Relaxed surfaces of Na2PtPdIn (Cc)

Miller indices refer to the conventional cell with roughly a = 9.8 Å, b = 5.7 Å, c = 8.1 Å, beta = 103.0°. A slab's termination, or an adsorbate's site, needn't be the most stable one. Unless it was free, the lattice is the bulk crystal's, which may come from another functional.

A (11-1) slab (4 In, 8 Na, 4 Pd and 4 Pt atoms), relaxed in RPBE with the first 8 atoms held:
20
Lattice="5.8679 0 0 1.303 9.038 0 0 0 22.6947" pbc="T T F"
Na 0.672 1.629 9.674
Pt 3.625 0.473 10.097
In 3.633 3.1 10.697
Na 3.544 6.714 10.754
Na 6.483 4.712 11.94
In 6.381 8.283 11.966
Pd 5.155 1.9 12.556
Na 2.219 0.732 12.969
In 3.499 5.89 7.423
Na 3.421 2.278 7.52
Pd 3.645 8.451 8.085
Na 6.497 7.353 8.497
Pd 5.209 4.482 8.979
Pt 1.98 4.471 9.115
Pd 2.199 6.979 13.611
Pt 4.843 6.96 13.721
Na 3.561 4.05 14.224
Pt 0.588 2.968 14.54
Na 5.266 0.149 15.177
In 6.497 5.509 15.266

A (11-1) slab with O added as an adsorbate (4 In, 8 Na, 1 O, 4 Pd and 4 Pt atoms), relaxed in RPBE with the first 10 atoms held:
21
Lattice="5.8679 0 0 1.303 9.038 0 0 0 22.6947" pbc="T T F"
In 6.497 5.509 6.178
Na 5.266 0.149 6.268
Pt 0.588 2.968 6.905
Na 3.561 4.05 7.221
Pt 4.843 6.96 7.724
Pd 2.199 6.979 7.834
Na 2.219 0.732 8.476
Pd 5.155 1.9 8.889
Na 6.483 4.712 9.504
In 6.381 8.283 9.478
In 3.626 3.109 10.734
Na 3.528 6.679 10.706
Pt 3.619 0.49 11.32
Na 0.622 1.535 11.754
Pt 1.831 4.336 12.272
Pd 5.095 4.449 12.584
Pd 3.527 8.472 13.228
Na 6.315 7.432 13.345
Na 3.318 2.184 13.935
In 3.279 5.726 14.068
O 2.35 7.479 14.607

A (11-1) slab with O added as an adsorbate (4 In, 8 Na, 1 O, 4 Pd and 4 Pt atoms), relaxed in RPBE with the first 10 atoms held:
21
Lattice="5.8679 0 0 1.303 9.038 0 0 0 22.6947" pbc="T T F"
In 3.499 5.89 6.173
Na 3.421 2.278 6.27
Pd 3.645 8.451 6.835
Na 6.497 7.353 7.247
Pd 5.209 4.482 7.729
Pt 1.98 4.471 7.865
Na 0.672 1.629 8.424
Pt 3.625 0.473 8.847
In 3.633 3.1 9.447
Na 3.544 6.714 9.504
In 6.435 8.149 10.582
Na 6.489 4.7 10.674
Pd 5.177 1.76 11.14
Na 2.329 0.815 11.789
Pd 2.055 6.998 12.468
Pt 5.11 7.184 12.716
Na 3.577 4.045 12.877
Pt 0.536 2.935 13.117
O 3.529 8.12 13.434
Na 0.116 0.19 14.141
In 6.522 5.354 14.124

A (11-1) slab with O added as an adsorbate (4 In, 8 Na, 1 O, 4 Pd and 4 Pt atoms), relaxed in RPBE with the first 10 atoms held:
21
Lattice="5.8679 0 0 1.303 9.038 0 0 0 22.6947" pbc="T T F"
In 3.499 5.89 6.173
Na 3.421 2.278 6.27
Pd 3.645 8.451 6.835
Na 6.497 7.353 7.247
Pd 5.209 4.482 7.729
Pt 1.98 4.471 7.865
Na 0.672 1.629 8.424
Pt 3.625 0.473 8.847
In 3.633 3.1 9.447
Na 3.544 6.714 9.504
Na 6.513 4.65 10.722
In 6.359 8.213 10.668
Pd 5.176 1.811 11.186
Na 2.239 0.666 11.671
Pd 2.069 6.903 12.341
Pt 5.114 6.774 12.562
Na 3.66 3.767 13.113
Pt 0.643 2.75 13.233
O 3.54 6.042 13.506
Na 5.31 0.062 13.909
In 0.843 5.212 14.254

A (11-1) slab with CO added as an adsorbate (1 C, 4 In, 8 Na, 1 O, 4 Pd and 4 Pt atoms), relaxed in RPBE with the first 10 atoms held:
22
Lattice="5.8679 0 0 1.303 9.038 0 0 0 22.6947" pbc="T T F"
In 3.499 5.89 6.173
Na 3.421 2.278 6.27
Pd 3.645 8.451 6.835
Na 6.497 7.353 7.247
Pd 5.209 4.482 7.729
Pt 1.98 4.471 7.865
Na 0.672 1.629 8.424
Pt 3.625 0.473 8.847
In 3.633 3.1 9.447
Na 3.544 6.714 9.504
Na 6.457 4.766 10.603
In 6.394 8.334 10.732
Pd 5.181 1.961 11.338
Na 2.23 0.72 11.69
Pt 4.814 6.919 12.397
Pd 2.178 6.951 12.351
Na 3.552 4.033 12.904
Pt 0.716 2.682 13.446
In 6.445 5.405 13.863
Na 5.108 0.037 13.98
C 1.767 2.284 14.939
O 2.395 1.865 15.839

A (111) slab (4 In, 8 Na, 4 Pd and 4 Pt atoms), relaxed in RPBE with the first 11 atoms held:
20
Lattice="5.8679 0 0 1.4174 10.0257 0 0 0 22.3887" pbc="T T F"
Na 5.173 6.511 6.383
Na 2.11 9.392 6.657
In 3.254 3.854 7.037
Pt 2.216 6.28 7.118
Pd 5.103 2.013 7.796
Pt 1.871 1.801 7.981
In 5.051 9.882 8.477
Pd 6.573 7.689 8.765
Na 0.667 4.431 9.27
Na 3.636 6.816 9.645
Na 0.672 0.152 10.244
Na 3.612 2.482 10.58
Pt 5.024 9.213 11.093
In 6.551 7.069 11.452
Pd 2.42 5.072 11.893
Pt 5.059 4.899 11.954
Pd 2.122 0.661 12.738
In 0.92 3.033 12.776
Na 3.675 7.491 13.197
Na 5.042 0.264 13.467

A (111) slab with O added as an adsorbate (4 In, 8 Na, 1 O, 4 Pd and 4 Pt atoms), relaxed in RPBE with the first 11 atoms held:
21
Lattice="5.8679 0 0 1.4174 10.0257 0 0 0 22.3887" pbc="T T F"
Na 5.043 0.312 6.394
Na 3.639 7.552 6.724
Pd 2.122 0.722 7.139
In 0.891 3.074 7.113
Pt 5.016 4.927 7.937
Pd 2.383 5.111 8
In 6.495 7.085 8.472
Pt 5.043 9.3 8.781
Na 3.607 2.502 9.317
Na 0.672 0.152 9.645
Na 3.636 6.816 10.244
Na 0.687 4.505 10.645
Pd 6.538 7.851 11.125
In 4.966 9.974 11.373
Pt 1.871 1.905 11.894
Pd 5.118 2.039 11.974
In 3.375 3.956 12.608
Pt 2.328 6.278 12.913
O 6.945 7.761 13.286
Na 2.039 9.757 13.457
Na 5.121 6.555 13.748

A (111) slab with O added as an adsorbate (4 In, 8 Na, 1 O, 4 Pd and 4 Pt atoms), relaxed in RPBE with the first 11 atoms held:
21
Lattice="5.8679 0 0 1.4174 10.0257 0 0 0 22.3887" pbc="T T F"
Na 5.173 6.511 6.383
Na 2.11 9.392 6.657
In 3.254 3.854 7.037
Pt 2.216 6.28 7.118
Pd 5.103 2.013 7.796
Pt 1.871 1.801 7.981
In 5.051 9.882 8.477
Pd 6.573 7.689 8.765
Na 0.667 4.431 9.27
Na 3.636 6.816 9.645
Na 0.672 0.152 10.244
Na 3.534 2.471 10.641
Pt 4.968 9.305 11.128
In 6.51 7.152 11.44
Pt 5.001 4.985 11.925
Pd 2.372 5.142 11.85
Pd 2.005 0.558 12.818
In 0.91 3.265 12.968
Na 3.611 7.516 13.189
Na 4.75 0.431 13.742
O 0.722 1.597 14.119

A (111) slab with O added as an adsorbate (4 In, 8 Na, 1 O, 4 Pd and 4 Pt atoms), relaxed in RPBE with the first 11 atoms held:
21
Lattice="5.8679 0 0 1.4174 10.0257 0 0 0 22.3887" pbc="T T F"
Na 5.173 6.511 6.383
Na 2.11 9.392 6.657
In 3.254 3.854 7.037
Pt 2.216 6.28 7.118
Pd 5.103 2.013 7.796
Pt 1.871 1.801 7.981
In 5.051 9.882 8.477
Pd 6.573 7.689 8.765
Na 0.667 4.431 9.27
Na 3.636 6.816 9.645
Na 0.672 0.152 10.244
Na 3.605 2.436 10.549
Pt 5.104 9.092 11.1
In 6.667 6.978 11.369
Pd 2.463 5.004 11.842
Pt 5.067 4.883 11.876
In 0.883 3.012 12.612
Pd 2.027 0.719 12.852
O 4.708 9.175 13.153
Na 3.758 7.176 13.384
Na 5.103 0.332 13.673

A (111) slab (4 In, 8 Na, 4 Pd and 4 Pt atoms), relaxed in RPBE with the first 11 atoms held:
20
Lattice="5.8679 0 0 1.4174 10.0257 0 0 0 22.3887" pbc="T T F"
Na 5.043 0.312 6.394
Na 3.639 7.552 6.724
Pd 2.122 0.722 7.139
In 0.891 3.074 7.113
Pt 5.016 4.927 7.937
Pd 2.383 5.111 8
In 6.495 7.085 8.472
Pt 5.043 9.3 8.781
Na 3.607 2.502 9.317
Na 0.672 0.152 9.645
Na 3.636 6.816 10.244
Na 0.664 4.439 10.635
Pd 6.583 7.761 11.114
In 5.057 9.926 11.434
Pt 1.857 1.826 11.906
Pd 5.095 2.052 12.106
Pt 2.219 6.313 12.749
In 3.227 3.874 12.878
Na 2.131 9.416 13.23
Na 5.179 6.531 13.475

A (111) slab with CO added as an adsorbate (1 C, 4 In, 8 Na, 1 O, 4 Pd and 4 Pt atoms), relaxed in RPBE with the first 11 atoms held:
22
Lattice="5.8679 0 0 1.4174 10.0257 0 0 0 22.3887" pbc="T T F"
Na 5.043 0.312 6.394
Na 3.639 7.552 6.724
Pd 2.122 0.722 7.139
In 0.891 3.074 7.113
Pt 5.016 4.927 7.937
Pd 2.383 5.111 8
In 6.495 7.085 8.472
Pt 5.043 9.3 8.781
Na 3.607 2.502 9.317
Na 0.672 0.152 9.645
Na 3.636 6.816 10.244
Na 0.688 4.497 10.691
Pd 6.561 7.817 11.088
In 4.923 9.857 11.428
Pt 1.977 1.918 12.236
Pd 4.947 2.063 12.27
Pt 2.209 6.49 12.775
In 3.315 4.144 12.978
Na 2.054 9.381 13.363
C 0.598 2.124 13.621
Na 5.166 6.806 13.563
O 0.529 2.14 14.817

A (111) slab with CO added as an adsorbate (1 C, 4 In, 8 Na, 1 O, 4 Pd and 4 Pt atoms), relaxed in RPBE with the first 11 atoms held:
22
Lattice="5.8679 0 0 1.4174 10.0257 0 0 0 22.3887" pbc="T T F"
Na 5.173 6.511 6.383
Na 2.11 9.392 6.657
In 3.254 3.854 7.037
Pt 2.216 6.28 7.118
Pd 5.103 2.013 7.796
Pt 1.871 1.801 7.981
In 5.051 9.882 8.477
Pd 6.573 7.689 8.765
Na 0.667 4.431 9.27
Na 3.636 6.816 9.645
Na 0.672 0.152 10.244
Na 3.6 2.425 10.631
Pt 5.038 9.183 11.079
In 6.578 7.087 11.432
Pd 2.276 4.976 12.131
Pt 5.165 4.847 12.228
Pd 2.117 0.483 12.79
In 0.873 2.774 12.922
Na 3.674 7.533 13.249
Na 5.032 0.04 13.566
C 3.716 4.696 13.55
O 3.63 4.637 14.743
